Relaxed structures: amorphous Ta50Bi28La11Ti11 oxide

A learned potential made each cell by melting and quenching, and DFT then relaxed it at 0 K.

A cell of the glass, with its volume free (Bi9La3O66Ta16Ti4), relaxed in r2SCAN+rVV10:
98
Lattice="11.2097 0 0 0 11.2097 0 0 0 11.2097" pbc="T T T"
O 5.683 4.298 0.137
O 0.88 7.726 0.435
O 5.045 8.725 0.438
O 3.801 6.337 0.577
Ta 0.867 9.597 0.638
O 0.716 0.45 0.851
Bi 6.982 9.437 0.868
O 9.129 0.012 1.462
O 3.541 3.725 1.47
O 8.066 2.545 1.823
O 7.665 5.192 1.815
Ta 4.574 7.428 1.868
Bi 5.83 3.819 2.178
O 6.614 11.047 2.239
O 1.695 5.839 2.445
O 6.398 7.981 2.505
O 0.913 9.585 2.538
O 3.215 8.272 2.717
O 3.742 0.562 2.785
Ta 8.425 1.067 2.861
O 4.71 5.752 2.945
O 10.264 4.68 2.953
Ta 2.632 4.412 3.053
La 1.396 0.724 3.285
O 1.321 3.104 3.334
O 10.136 1.701 3.537
Ta 8.492 5.34 3.511
Ta 5.291 0.25 3.715
O 8.946 7.064 3.725
Bi 1.369 7.729 3.71
O 6.801 1.602 3.876
O 4.29 3.677 4.126
Ti 10.588 3.445 4.196
O 5.33 9.774 4.436
O 8.6 10.777 4.429
O 6.763 5.516 4.51
Bi 6.916 8.104 4.634
O 2.732 5.452 4.799
O 8.908 3.881 4.886
O 0.456 10.611 4.931
Ta 4.833 5.259 5.112
O 4.938 7.244 5.217
O 2.592 8.823 5.3
O 4.962 1.171 5.433
O 10.45 8.546 5.437
O 2.316 0.803 5.634
O 0.44 3.99 5.631
Ta 9.889 10.422 5.729
Bi 6.837 2.12 6.145
Ti 1.874 10.225 6.179
O 10.286 1.028 6.436
O 5.763 3.983 6.389
Ti 4.357 8.721 6.422
Ta 1.92 4.67 6.582
O 0.985 6.539 6.59
O 2.916 3.026 6.677
O 6.216 9.027 6.806
O 3.892 5.373 6.924
O 3.648 10.447 6.945
Ta 3.623 1.278 7.011
O 9.167 7.136 7.232
Ta 10.992 7.818 7.16
O 9.02 9.778 7.287
O 0.713 9.522 7.42
Bi 8.52 5.082 7.696
O 6.631 6.223 7.715
O 3.738 7.955 7.81
O 5.511 1.342 7.866
O 8.082 1.332 7.982
Ti 9.872 1.607 8.094
O 1.199 4.414 8.286
Ta 5.357 4.801 8.265
Bi 7.544 8.423 8.28
O 2.81 1.006 8.688
O 10.205 3.308 8.798
O 6.928 3.756 8.857
O 0.027 7.433 9.065
O 4.215 3.529 9.217
O 10.673 0.544 9.291
Ta 6.696 0.959 9.452
O 4.539 5.951 9.535
O 8.597 5.893 9.653
O 6.79 10.349 9.694
La 2.751 7.58 9.862
Ta 0.596 3.908 10.069
O 1.989 5.333 10.415
O 8.305 1.402 10.524
O 5.353 1.348 10.681
O 2.146 2.925 10.684
Bi 3.148 0.906 10.758
Ta 3.73 4.487 10.817
Bi 10.098 7.111 10.799
O 2.391 9.837 10.759
La 8.353 3.883 10.99
O 10.671 5.073 11.039
O 10.41 9.837 10.987
Ta 10.168 0.717 11.132
O 10.667 2.55 11.191

A cell of the glass, with its volume free (Bi9La4O68Ta17Ti3), relaxed in r2SCAN+rVV10:
101
Lattice="11.3241 0 0 0 11.3241 0 0 0 11.3241" pbc="T T T"
Ti 11.261 11.118 0.181
Bi 5.276 1.637 0.254
O 8.636 5.958 0.274
Bi 4.188 6.531 0.416
O 2.451 8.888 0.352
O 1.119 4.442 0.458
O 6.795 4.284 0.606
O 8.573 2.14 0.809
O 6.39 6.946 0.792
Bi 10.031 3.724 0.857
O 11.103 9.235 0.972
Ta 1.019 7.807 1.14
O 7.921 9.353 1.065
Ta 8.382 0.357 1.202
Bi 1.766 2.533 1.263
O 5.006 9.509 1.288
O 4.14 4.544 1.411
O 1.476 11.262 1.445
Ta 3.258 10.474 1.487
O 10.215 0.279 1.894
Ti 7.604 5.4 1.869
Ta 6.397 8.534 2.023
O 2.304 6.801 2.29
O 3.907 0.642 2.444
O 0.104 3.059 2.429
O 9.083 4.695 2.59
O 11.13 7.105 2.704
O 7.42 0.527 2.778
O 4.979 7.315 2.847
O 7.808 7.147 2.858
O 2.822 9.299 3.073
Ta 4.556 4.3 3.207
O 6.353 4.943 3.312
O 2.789 3.172 3.366
Ta 9.502 7.764 3.428
Bi 0.126 10.768 3.605
O 5.149 2.579 3.837
O 6.48 9.284 3.789
O 9.433 9.546 3.779
Ta 3.4 7.646 3.859
La 1.026 4.928 3.996
O 1.783 0.713 4.233
Ta 3.449 1.441 4.295
O 3.723 5.545 4.339
Bi 7.079 1.62 4.729
O 4.717 0.013 4.923
O 1.962 7.178 5.077
O 9.218 7.258 5.134
O 10.354 0.448 5.24
O 0.562 3.056 5.309
O 4.476 8.388 5.28
La 6.929 6.262 5.377
O 8.918 2.795 5.506
Ta 5.764 9.877 5.53
O 0.201 9.192 5.693
O 7.364 11.018 5.824
O 0.014 5.872 5.923
O 3.32 2.136 6.053
Ta 10.629 2.112 6.165
O 6.715 4.017 6.173
O 7.105 8.506 6.378
La 9.27 9.588 6.352
Ta 0.904 7.729 6.599
O 5.732 1.559 7.012
O 8.571 5.631 7.11
Ta 8.136 3.652 7.3
O 10.203 3.728 7.389
O 5.89 6.645 7.457
O 5.355 9.943 7.531
Ta 10.434 5.687 7.632
O 10.477 7.693 7.646
O 2.182 8.481 7.707
O 0 1.279 7.794
Ta 4.144 2.224 7.787
O 8.404 1.827 7.895
O 4.053 4.027 7.966
O 1.134 5.959 8.112
Bi 3.849 6.134 8.237
Ta 6.382 8.297 8.291
Bi 6.906 0.503 8.608
O 2.786 1.031 8.578
O 7.966 9.516 8.733
O 7.616 4.161 9.121
Ti 1.03 1.436 9.236
La 3.121 9.938 9.247
O 1.388 3.295 9.339
O 4.822 8.236 9.403
O 5.258 1.883 9.475
O 10.469 5.241 9.517
O 7.476 7.225 9.574
O 0.952 10.9 9.922
Ta 1.046 5.078 9.955
O 5.27 5.592 10.027
O 2.782 5.866 10.119
Ta 7.139 5.445 10.396
Bi 9.035 8.673 10.574
O 9.512 10.875 10.854
O 0.502 6.848 11.036
O 0.211 1.672 11.066
O 3.813 0.044 11.154
O 6.853 0.329 11.182

A cell of the glass, with its volume free (Bi9La3O66Ta16Ti4), relaxed in r2SCAN+rVV10:
98
Lattice="11.2131 0 0 0 11.2131 0 0 0 11.2131" pbc="T T T"
O 3.473 0.519 0.059
O 3.951 3.274 0.103
O 1.439 2.261 0.422
Bi 10.373 3.736 0.441
Ti 9.324 0 0.765
O 10.404 5.768 0.808
O 2.966 6.804 0.774
O 8.524 1.617 0.852
Ta 4.561 8.003 0.866
Ta 1.589 0.395 0.965
O 1.847 9.658 1.149
O 5.083 9.996 1.066
O 10.943 0.331 1.525
Bi 8.484 6.272 1.593
O 8.353 10.127 1.81
Bi 4.336 1.871 2.03
O 6.012 3.43 1.965
O 8.618 4.052 1.989
O 6.311 8.187 2.024
O 6.426 0.819 2.297
O 4.613 5.475 2.257
Ta 7.654 2.468 2.422
Ta 2.818 6.05 2.494
Ta 6.556 9.994 2.505
O 1.901 4.433 2.639
O 2.342 0.795 2.668
O 3.82 8.03 2.693
O 7.002 5.737 3.343
O 9.476 6.94 3.435
O 1.431 7.105 3.585
Bi 2.785 9.645 3.623
O 8.847 1.762 3.733
O 0.127 9.488 3.675
Ta 5.474 4.608 3.786
O 4.069 3.159 3.871
O 5.056 10.371 3.9
Ti 10.884 7.868 4.184
O 7.523 10.065 4.214
O 6.865 3.076 4.255
Bi 1.936 3.201 4.549
O 3.638 5.81 4.469
La 9.838 11.044 4.659
Bi 7.835 6.441 5.18
O 8.908 4.616 5.374
Ta 2.203 6.658 5.482
O 3.006 8.525 5.458
O 9.539 8.652 5.451
Ta 6.221 10.872 5.477
Ta 8.493 2.793 5.571
O 1.327 4.954 5.56
O 5.928 5.192 5.576
O 10.133 2.029 5.832
O 0.438 7.509 5.965
O 7.761 0.73 6.069
O 4.945 0.965 6.091
O 3.196 3.08 6.47
O 5.961 9.59 6.68
O 11.172 10.415 6.74
O 2.243 0.392 6.829
Ti 10.49 8.745 7.005
O 2.846 6.62 7.246
Ta 3.726 1.542 7.416
O 7.777 3.15 7.41
La 4.611 4.9 7.508
La 3.821 8.865 7.651
O 10.147 4.68 8.007
O 7.875 6.443 8.038
O 5.289 7.142 8.002
O 9.009 9.581 8.036
Ta 0.962 0.121 8.287
Bi 8.46 0.415 8.481
O 10.525 0.978 8.54
Ta 8.425 4.637 8.472
O 10.464 7.65 8.536
O 1.497 9.41 8.548
Bi 0.91 5.733 8.553
O 4.132 11.082 8.643
O 4.767 2.626 8.655
O 2.101 1.799 8.839
O 2.9 4.629 9.101
O 6.305 5.022 9.282
Ta 6.51 7.171 9.417
O 5.969 9.098 9.695
Ti 9.486 8.669 9.758
O 1.495 7.164 10.028
Ta 2.376 3.157 10.17
O 0.731 4.191 10.154
O 6.228 0.774 10.345
O 8.632 4.043 10.251
O 8.992 10.553 10.321
O 1.084 11.004 10.266
O 8.196 7.601 10.396
Ta 4.903 10.716 10.364
Bi 5.976 3.168 10.474
Ta 1.473 8.914 10.532
O 3.569 8.924 10.534
O 10.807 8.822 11
O 5.578 6.761 11.059

A cell of the glass, with its volume free (Bi10La4O67Ta16Ti3), relaxed in r2SCAN+rVV10:
100
Lattice="11.1995 0 0 0 11.1995 0 0 0 11.1995" pbc="T T T"
O 0.749 7.219 0.031
O 3.231 2.705 0.187
La 9.821 3.392 0.277
O 1.006 4.03 0.331
O 5.689 9.086 0.372
Bi 8.232 10.409 0.535
O 1.206 0.969 0.747
Ti 4.593 1.397 0.757
O 5.838 2.782 0.917
O 9.724 8.824 1.008
O 7.242 5.763 1.128
Bi 1.881 9.103 1.067
Bi 5.187 4.803 1.173
Ta 1.506 5.763 1.2
O 6.031 0.238 1.462
Ta 1.889 2.715 1.821
O 3.601 9.739 2.057
O 8.695 3.099 2.203
O 2.669 4.513 2.17
O 11.146 5.689 2.181
Ta 5.434 9.524 2.212
O 3.54 1.402 2.274
O 2.29 7.264 2.263
O 8.873 0.095 2.415
O 0.086 2.85 2.372
O 7.457 9.136 2.576
O 5.224 7.723 2.901
La 7.049 1.739 3.098
O 6.241 4.255 3.401
La 7.372 6.554 3.356
O 10.825 9.206 3.508
Ti 9.802 3.508 3.65
O 2.303 2.706 3.786
Ta 8.931 9.937 3.774
O 5.142 10.815 3.808
O 1.882 0.015 3.882
O 9.231 5.181 3.967
La 11.001 6.856 4.229
Ta 3.456 1.124 4.311
Bi 3.536 7.177 4.309
O 5.058 2.236 4.544
O 8.748 8.127 4.712
O 8.794 2.349 4.758
O 1.631 5.609 4.832
O 1.945 8.559 4.794
O 7.49 10.679 4.79
Ta 0.789 10.07 4.911
O 0.028 3.327 4.984
O 10.181 11.048 4.951
Ta 5.538 4.091 5.192
O 5.908 6.025 5.204
Ta 1.828 3.849 5.442
O 3.748 4.394 5.521
O 4.909 8.575 5.666
Ta 5.708 10.34 5.697
O 3.845 11.101 5.84
O 2.619 1.946 5.979
Bi 10.152 1.623 6.307
O 11.092 8.807 6.369
O 10.119 6.236 6.454
O 1.255 11.008 6.554
O 6.062 0.808 6.682
O 6.593 3.785 6.701
Bi 9.181 8.141 6.972
O 6.834 9.65 7.14
Bi 6 7.117 7.164
O 1.266 4.04 7.263
Ta 2.863 0.598 7.531
O 9.046 0.13 7.639
O 9.387 3.587 7.662
O 4.416 5.886 7.946
Ta 7.241 0.282 8.057
Bi 10.827 5.208 8.107
Ti 7.692 3.786 8.247
O 4.047 10.459 8.247
Bi 1.134 8.952 8.325
O 7.595 5.798 8.391
O 3.464 2.064 8.491
O 2.072 6.94 8.569
O 7.273 2.051 8.719
O 10.546 7.711 8.774
O 1.612 0.185 8.988
O 5.08 8.138 8.987
Ta 3.714 6.776 9.482
Bi 2.285 3.501 9.567
O 6.548 10.67 9.647
O 0.328 2.361 9.654
Ta 4.811 9.824 9.961
O 7.927 4.112 10.15
O 8.183 7.868 10.19
O 11.195 9.749 10.2
Ta 0.291 0.569 10.388
O 5.591 5.911 10.387
Ta 7.544 6.037 10.394
O 3.167 8.632 10.486
Ta 10.141 7.781 10.713
O 3.987 0.101 10.815
O 9.666 0.851 10.903
O 3.056 5.726 10.946
O 9.627 5.917 10.855

A cell of the glass, with its volume free (Bi9La4O70Ta17Ti4), relaxed in r2SCAN+rVV10:
104
Lattice="11.6464 0 0 0 11.6464 0 0 0 11.6464" pbc="T T T"
O 3.973 10.017 0.223
O 4.661 5.637 0.35
O 0.016 10.199 0.427
Ta 11.133 0.335 0.481
O 10.39 2.502 0.541
O 2.419 3.305 0.457
Bi 7.838 1.31 0.698
O 6.53 3.273 0.75
La 3.209 7.545 0.894
O 6.277 11.188 0.995
O 0.456 7.322 1.304
O 7.291 5.914 1.542
O 9.267 8.491 1.5
O 3.753 0.856 1.627
Ta 5.747 4.796 1.591
O 0.893 1.501 1.942
Ta 2.732 2.353 1.954
O 11.525 4.262 2.139
O 5.15 8.326 2.115
O 10.268 0.534 2.256
O 4.344 3.645 2.428
O 2.174 5.713 2.385
Ti 8.367 7.144 2.365
Bi 4.598 10.483 2.384
Ta 10.957 2.538 2.533
Ti 0.326 6.007 2.467
O 2.604 9.264 2.496
O 9.061 2.932 2.857
O 9.877 6.343 3.125
O 5.064 5.809 3.155
O 0.202 9.611 3.539
O 7.342 7.848 3.626
O 2.356 3.195 3.654
Bi 9.914 10.247 3.728
Ta 3.322 4.905 3.796
Ti 5.283 7.688 3.872
Ta 1.706 8.487 3.935
O 0.453 6.967 4.082
O 3.275 7.206 4.156
O 11.179 2.519 4.427
O 7.198 4.184 4.439
Ta 8.811 3.318 4.743
O 4.872 9.296 4.67
Ta 10.141 6.632 5.095
O 9.815 8.537 5.112
O 9.088 1.404 5.171
O 10.063 4.682 5.207
O 2.016 5.05 5.273
O 4.445 4.582 5.42
O 1.964 9.259 5.631
O 1.226 1.055 5.698
O 5.821 7.06 5.671
O 10.732 11.018 5.697
Ta 10.905 1.244 5.877
O 8.484 6.564 6.124
Bi 7.516 8.462 6.345
Bi 6.447 5.114 6.356
O 11.333 6.84 6.532
O 3.851 11.217 6.627
O 8.323 3.313 6.69
Bi 3.864 9.061 6.659
Ta 3 4.743 6.842
Ta 2.694 1.018 6.854
O 3.492 2.686 7.08
La 11.503 9.125 7.105
O 2.644 6.576 7.435
O 10.535 2.068 7.508
O 9.158 9.569 7.71
O 1.546 4.013 7.851
Bi 11.269 4.983 7.952
O 4.632 5.101 8.002
O 6.833 7.686 8.204
O 1.802 0.691 8.399
Ta 8.584 2.535 8.392
O 2.101 9.018 8.351
O 8.579 0.615 8.602
O 6.719 2.776 8.566
O 9.343 4.245 9.056
O 0.245 6.815 9.072
Ta 2.078 7.212 9.237
O 11.184 10.352 9.196
Ta 9.338 10.617 9.261
O 5.865 10.134 9.683
La 2.158 2.724 9.918
Ta 4.622 5.451 9.869
O 4.297 7.371 9.872
O 2.623 5.473 10.026
O 0.013 3.975 10.086
O 3.71 0.539 10.229
O 4.499 3.45 10.209
O 6.476 5.057 10.152
Bi 6.671 8.206 10.179
La 1.901 10.594 10.243
Ti 6.294 3.144 10.316
O 8.606 9.285 10.377
O 8.416 2.719 10.569
O 6.336 1.233 10.76
O 1.797 8.238 10.835
O 0.793 0.945 10.945
Ta 10.019 4.005 10.942
Ta 5.166 11.304 10.973
O 9.531 0.098 11.112
O 9.874 5.688 11.638
Bi 10.681 8.13 11.554

A cell of the glass, with its volume free (Bi9La3O66Ta16Ti4), relaxed in r2SCAN+rVV10:
98
Lattice="11.3785 0 0 0 11.3785 0 0 0 11.3785" pbc="T T T"
O 8.137 0.827 0.059
Bi 2.146 5.973 0.149
O 5.746 4.113 0.165
O 0.216 1.801 0.386
O 0.343 4.673 0.586
O 6.913 9.741 0.815
Ta 2.696 9.882 0.843
O 1.596 7.9 0.921
O 2.817 3.319 1.206
O 3.535 0.147 1.298
O 6.164 7.071 1.317
Ta 9.953 5.114 1.416
Ti 7.14 0.149 1.545
O 5.808 1.472 1.644
Ta 0.862 2.996 1.626
Ta 6.161 5.162 1.608
O 8.071 5.043 1.831
O 4.089 5.606 1.786
O 10.379 9.136 1.908
La 10.83 11.365 1.94
Ta 5.876 8.783 2.119
Ti 0.344 8.117 2.303
O 10.427 3.526 2.358
O 10.691 6.471 2.425
O 3.937 8.834 2.445
O 1.473 9.884 2.506
O 8.482 0.343 2.673
O 5.864 10.635 2.819
O 1.148 1.729 2.935
O 5.692 4.142 3.095
Ta 3.603 4.346 3.101
Ta 4.643 0.769 3.161
O 1.712 4.596 3.325
O 3.711 2.475 3.635
O 6.879 8.352 3.656
O 1.3 7.809 3.929
Ti 2.545 9.288 3.972
O 3.333 11.051 3.982
O 10.786 0.381 4.136
O 5.858 1.143 4.499
O 4.069 5.357 4.674
Bi 8.883 0.697 4.907
Bi 0.546 5.602 4.996
O 8.844 9.969 5.078
La 1.282 1.242 5.246
O 1.588 10.045 5.446
O 3.639 8.452 5.45
Ta 7.547 8.67 5.477
Bi 5.279 2.882 5.747
O 9.038 7.397 5.666
O 0.176 3.566 5.797
O 6.141 7.194 5.921
Ta 4.283 6.768 5.961
O 6.278 10.097 5.968
Bi 7.887 5.308 6.186
O 2.228 6.074 6.261
O 8.773 3.328 6.495
O 10.463 1.061 6.568
O 3.276 2.665 6.593
O 3.814 0.065 6.661
O 5.999 4.636 7.057
Bi 10.29 8.595 7.077
Ta 2.603 9.944 7.069
O 6.065 1.475 7.168
Ta 10.432 2.85 7.253
O 11.315 6.566 7.373
Ta 5.563 11.074 7.353
O 8.075 8.916 7.475
O 4.005 6.79 7.793
O 1.864 8.415 7.944
O 1.438 11.025 7.897
O 0.923 2.252 7.976
O 8.47 5.784 8.164
Ta 1.854 6.509 8.216
O 4.36 9.609 8.192
Ta 2.7 2.886 8.383
O 10.668 4.264 8.582
O 2.141 4.634 8.633
O 9.659 1.936 8.969
O 6.704 11.071 8.987
O 9.902 7.939 9.121
O 4.416 3.383 9.247
Ta 10.147 5.944 9.194
Bi 6.25 4.547 9.259
O 9.351 10.799 9.416
O 7.071 2.586 9.494
Ti 4.411 8.167 9.458
La 0.252 0.576 9.621
Ta 8.108 1.021 9.593
O 6.016 7.614 9.62
Bi 8.019 9.017 9.64
O 0.632 6.39 9.801
O 2.598 1.629 9.856
O 3.046 6.936 9.864
O 9.481 5.623 10.946
O 3.993 9.167 11.025
Bi 4.244 2.151 11.284
O 1.267 10.52 11.264
